Relaxed structures: Pm-3m CsBr(110) on Fm-3m Na2Te(111)

6 cells of CsBr(110) on 7 of Na2Te(111), with [001] along [1-21]; the film is strained by +3.6% and −1.3% in the plane and −0.3% along its normal. The learned potential PET-MAD placed the film on the substrate, for up to three pairs of terminations. DFT then relaxed up to 6 Å on each side of the interface, with the rest of the substrate held and the rest of the film rigid, and the same atoms of each slab alone.

The interface (36 Br, 36 Cs, 70 Na and 35 Te atoms), relaxed in r2SCAN+rVV10:
177
Lattice="0 8.8469 0 -17.8772 -4.4234 0 0 0 50.4" pbc="T T F"
Na -15.321 -2.946 6.979
Na -17.875 1.477 6.979
Na -12.767 1.477 6.979
Na -7.659 1.477 6.979
Na -2.552 1.477 6.979
Na -10.213 5.901 6.979
Na -5.106 5.901 6.979
Te -17.873 -1.472 7.848
Te -12.765 -1.472 7.848
Te -7.657 -1.472 7.848
Te -15.319 2.951 7.848
Te -10.211 2.951 7.848
Te -5.104 2.951 7.848
Te -2.55 7.375 7.848
Na -17.87 -4.418 8.949
Na -15.316 0.006 8.949
Na -10.208 0.006 8.949
Na -5.101 0.006 8.949
Na -12.762 4.429 8.949
Na -7.655 4.429 8.949
Na -2.547 4.429 8.949
Na -12.774 -1.478 11.011
Na -7.666 -1.478 11.011
Na -15.328 2.946 11.011
Na -10.22 2.946 11.011
Na -5.112 2.945 11.011
Na -0.004 2.946 11.011
Na -2.558 7.369 11.011
Te -15.323 0 12.06
Te -10.216 0 12.06
Te -5.108 0 12.06
Te 0 0 12.06
Te -12.769 4.423 12.06
Te -7.662 4.423 12.06
Te -2.554 4.423 12.06
Na -15.323 -2.949 13.102
Na -12.769 1.474 13.102
Na -7.662 1.474 13.102
Na -2.554 1.474 13.102
Na -10.216 5.898 13.102
Na -5.108 5.898 13.102
Na 0 5.898 13.102
Na -15.323 0 15.187
Na -10.216 0 15.187
Na -5.108 0 15.187
Na 0 0 15.187
Na -12.769 4.423 15.187
Na -7.662 4.423 15.187
Na -2.554 4.423 15.187
Te -15.323 -2.949 16.23
Te -12.769 1.474 16.23
Te -7.662 1.474 16.23
Te -2.554 1.474 16.23
Te -10.216 5.898 16.23
Te -5.108 5.898 16.23
Te 0 5.898 16.23
Na -12.769 -1.474 17.273
Na -7.662 -1.474 17.273
Na -15.323 2.949 17.273
Na -10.216 2.949 17.273
Na -5.108 2.949 17.273
Na 0 2.949 17.273
Na -2.554 7.372 17.273
Na -15.323 -2.949 19.358
Na -12.769 1.474 19.358
Na -7.662 1.474 19.358
Na -2.554 1.474 19.358
Na -10.216 5.898 19.358
Na -5.108 5.898 19.358
Na 0 5.898 19.358
Te -12.769 -1.474 20.4
Te -7.662 -1.474 20.4
Te -15.323 2.949 20.4
Te -10.216 2.949 20.4
Te -5.108 2.949 20.4
Te 0 2.949 20.4
Te -2.554 7.372 20.4
Na -15.322 -0.006 21.412
Na -10.217 -0.006 21.409
Na -12.772 4.421 21.441
Na -5.131 0.006 21.483
Na -0.038 0.011 21.472
Na -7.628 4.434 21.469
Na -2.531 4.43 21.485
Na -12.772 -1.564 23.45
Na -17.856 -1.48 23.508
Na -7.693 -1.486 23.503
Na -15.416 3.035 23.499
Na -10.14 3.041 23.498
Na -5.077 2.979 23.545
Na -2.596 7.398 23.545
Te -15.257 -0.057 24.486
Te -10.283 -0.061 24.479
Te -5.283 0.022 24.625
Te -12.783 4.474 24.628
Te -2.391 4.452 24.633
Te -0.129 0.048 24.659
Te -7.554 4.473 24.66
Na -12.765 1.515 24.849
Na -7.976 1.552 25.528
Na -2.849 1.538 25.648
Na -17.555 1.554 25.57
Na -15.453 -2.94 25.652
Na -10.12 5.906 25.653
Na -4.839 5.957 25.654
Cs -12.822 -0.487 28.099
Br -15.973 1.775 28.28
Br -9.677 1.778 28.279
Br -15.761 -2.685 28.448
Cs -6.809 -0.517 28.364
Br -3.824 1.751 28.407
Cs -12.818 3.905 28.429
Cs -0.961 3.909 28.378
Br -3.941 6.171 28.42
Cs -6.868 3.979 28.479
Br -9.881 6.162 28.452
Cs -0.906 8.4 28.472
Br -12.823 -2.674 31.338
Cs -15.79 -0.452 31.328
Cs -9.858 -0.445 31.324
Br -12.826 1.703 31.289
Cs -3.887 -0.467 31.388
Br -6.845 1.728 31.367
Br -0.893 1.752 31.381
Cs -15.8 3.934 31.365
Cs -9.844 3.935 31.369
Cs -3.883 3.955 31.389
Br -6.877 6.18 31.381
Br -0.924 6.152 31.368
Br -15.803 -2.681 34.356
Cs -12.823 -0.47 34.356
Cs -6.864 -0.47 34.356
Br -15.803 1.742 34.356
Br -9.844 1.742 34.356
Br -3.885 1.742 34.356
Cs -12.823 3.954 34.356
Cs -6.864 3.954 34.356
Cs -0.905 3.954 34.356
Br -9.844 6.166 34.356
Br -3.885 6.166 34.356
Cs -0.905 8.377 34.356
Br -12.823 -2.681 37.367
Cs -15.803 -0.47 37.367
Cs -9.844 -0.47 37.367
Cs -3.885 -0.47 37.367
Br -12.823 1.742 37.367
Br -6.864 1.742 37.367
Br -0.905 1.742 37.367
Cs -15.803 3.954 37.367
Cs -9.844 3.954 37.367
Cs -3.885 3.954 37.367
Br -6.864 6.166 37.367
Br -0.905 6.166 37.367
Br -15.809 -2.685 40.39
Cs -12.812 -0.461 40.387
Cs -6.853 -0.461 40.387
Br -15.809 1.738 40.39
Br -9.85 1.738 40.39
Br -3.891 1.738 40.39
Cs -12.812 3.962 40.387
Cs -6.853 3.962 40.387
Cs -0.894 3.962 40.387
Br -9.85 6.161 40.39
Br -3.891 6.161 40.39
Cs -0.894 8.386 40.387
Br -12.827 -2.685 43.402
Cs -15.805 -0.472 43.387
Cs -9.845 -0.472 43.387
Cs -3.886 -0.472 43.387
Br -12.827 1.738 43.402
Br -6.868 1.738 43.402
Br -0.909 1.738 43.402
Cs -15.805 3.952 43.387
Cs -9.845 3.952 43.387
Cs -3.886 3.952 43.387
Br -6.868 6.162 43.402
Br -0.909 6.162 43.402

The strained slab of Pm-3m CsBr(110) alone (36 Br and 36 Cs atoms), relaxed in r2SCAN+rVV10:
72
Lattice="0 8.8469 0 -17.8772 -4.4234 0 0 0 28.8" pbc="T T F"
Br -9.864 1.75 6.847
Br -3.904 1.754 6.849
Br -9.863 6.174 6.843
Br -15.818 -2.671 6.851
Cs -12.835 -0.458 6.859
Cs -6.873 -0.466 6.869
Br -15.824 1.752 6.852
Cs -12.834 3.956 6.88
Cs -6.883 3.963 6.863
Cs -0.92 3.967 6.863
Br -3.901 6.174 6.856
Cs -0.921 8.396 6.869
Br -12.831 -2.67 9.865
Cs -15.804 -0.466 9.882
Cs -9.847 -0.461 9.862
Cs -3.889 -0.462 9.877
Br -12.825 1.748 9.872
Br -0.915 1.746 9.868
Br -6.872 1.755 9.864
Cs -15.806 3.965 9.876
Cs -9.845 3.97 9.88
Cs -3.893 3.96 9.885
Br -6.876 6.172 9.86
Br -0.912 6.181 9.871
Br -15.803 -2.674 12.911
Cs -12.823 -0.462 12.911
Cs -6.864 -0.462 12.911
Br -15.803 1.75 12.911
Br -9.844 1.75 12.911
Br -3.885 1.75 12.911
Cs -12.823 3.962 12.911
Cs -6.864 3.962 12.911
Cs -0.905 3.962 12.911
Br -9.844 6.173 12.911
Br -3.885 6.173 12.911
Cs -0.905 8.385 12.911
Br -12.823 -2.674 15.921
Cs -15.803 -0.462 15.921
Cs -9.844 -0.462 15.921
Cs -3.885 -0.462 15.921
Br -12.823 1.75 15.921
Br -6.864 1.75 15.921
Br -0.905 1.75 15.921
Cs -15.803 3.962 15.921
Cs -9.844 3.962 15.921
Cs -3.885 3.962 15.921
Br -6.864 6.173 15.921
Br -0.905 6.173 15.921
Br -15.809 -2.678 18.945
Cs -12.812 -0.453 18.942
Cs -6.853 -0.453 18.942
Br -15.809 1.746 18.945
Br -9.849 1.746 18.945
Br -3.89 1.746 18.945
Cs -12.812 3.97 18.942
Cs -6.853 3.97 18.942
Cs -0.893 3.97 18.942
Br -9.849 6.169 18.945
Br -3.89 6.169 18.945
Cs -0.893 8.393 18.942
Cs -15.804 -0.464 21.942
Cs -9.845 -0.464 21.942
Cs -3.886 -0.464 21.942
Cs -15.804 3.96 21.942
Cs -9.845 3.96 21.942
Cs -3.886 3.96 21.942
Br -12.827 -2.678 21.957
Br -12.827 1.746 21.957
Br -6.868 1.746 21.957
Br -0.909 1.746 21.957
Br -6.868 6.169 21.957
Br -0.909 6.169 21.957
